Relaxed surfaces of TiInSBr5 (P21)

Miller indices refer to the conventional cell with roughly a = 6.5 Å, b = 11.3 Å, c = 6.5 Å, beta = 108.0°. A slab's termination, or an adsorbate's site, needn't be the most stable one. Unless it was free, the lattice is the bulk crystal's, which may come from another functional.

A (001) slab (20 Br, 4 In, 4 S and 4 Ti atoms), relaxed in r2SCAN+rVV10:
32
Lattice="6.5326 0 0 0 11.3045 0 0 0 24.0558" pbc="T T F"
Br 1.773 0.098 7.335
Br 4.826 1.888 7.381
Br 1.765 3.63 7.402
Br 4.886 9.224 7.445
S 5.1 5.742 7.489
Br 1.52 7.59 7.451
In 6.09 3.82 8.79
Ti 5.905 7.298 8.788
Ti 2.866 1.654 9.044
In 2.681 9.472 9.042
S 3.665 0.093 10.35
Br 0.711 1.927 10.361
Br 3.88 3.574 10.391
Br 3.933 7.524 10.437
Br 0.467 9.288 10.424
Br 0.476 5.755 10.497
Br 6.144 0.103 13.559
Br 2.687 1.872 13.619
Br 6.154 3.636 13.632
S 2.955 5.745 13.705
Br 5.909 7.579 13.695
Br 2.74 9.226 13.665
In 3.939 3.82 15.014
Ti 3.754 7.306 15.012
Ti 0.715 1.646 15.267
In 0.53 9.472 15.266
S 1.52 0.089 16.567
Br 5.1 1.938 16.604
Br 1.734 3.571 16.611
Br 4.847 5.75 16.721
Br 1.794 7.54 16.675
Br 4.856 9.282 16.654

A (001) slab with H added as an adsorbate (20 Br, 1 H, 4 In, 4 S and 4 Ti atoms, net moment 1 μB), relaxed in r2SCAN+rVV10 with the first 16 atoms held:
33
Lattice="6.5326 0 0 0 11.3045 0 0 0 24.0558" pbc="T T F"
Br 1.773 0.098 6.085
Br 4.826 1.888 6.131
Br 1.765 3.63 6.152
S 5.1 5.742 6.239
Br 1.52 7.59 6.201
Br 4.886 9.224 6.195
In 6.09 3.82 7.54
Ti 5.905 7.298 7.538
Ti 2.866 1.654 7.794
In 2.681 9.472 7.792
S 3.665 0.093 9.1
Br 0.711 1.927 9.111
Br 3.88 3.574 9.141
Br 0.476 5.755 9.247
Br 3.933 7.524 9.187
Br 0.467 9.288 9.174
Br 6.121 0.075 12.311
Br 2.726 1.843 12.373
Br 6.12 3.688 12.373
Br 2.759 9.234 12.422
S 2.952 5.749 12.453
Br 5.92 7.583 12.452
In 3.862 3.809 13.807
Ti 3.756 7.297 13.763
Ti 0.592 1.837 13.863
In 0.546 9.465 14.024
H 2.758 11.242 14.907
S 1.501 0.063 15.387
Br 5.063 1.938 15.374
Br 1.686 3.603 15.398
Br 1.804 7.523 15.428
Br 4.87 9.289 15.429
Br 4.858 5.753 15.464
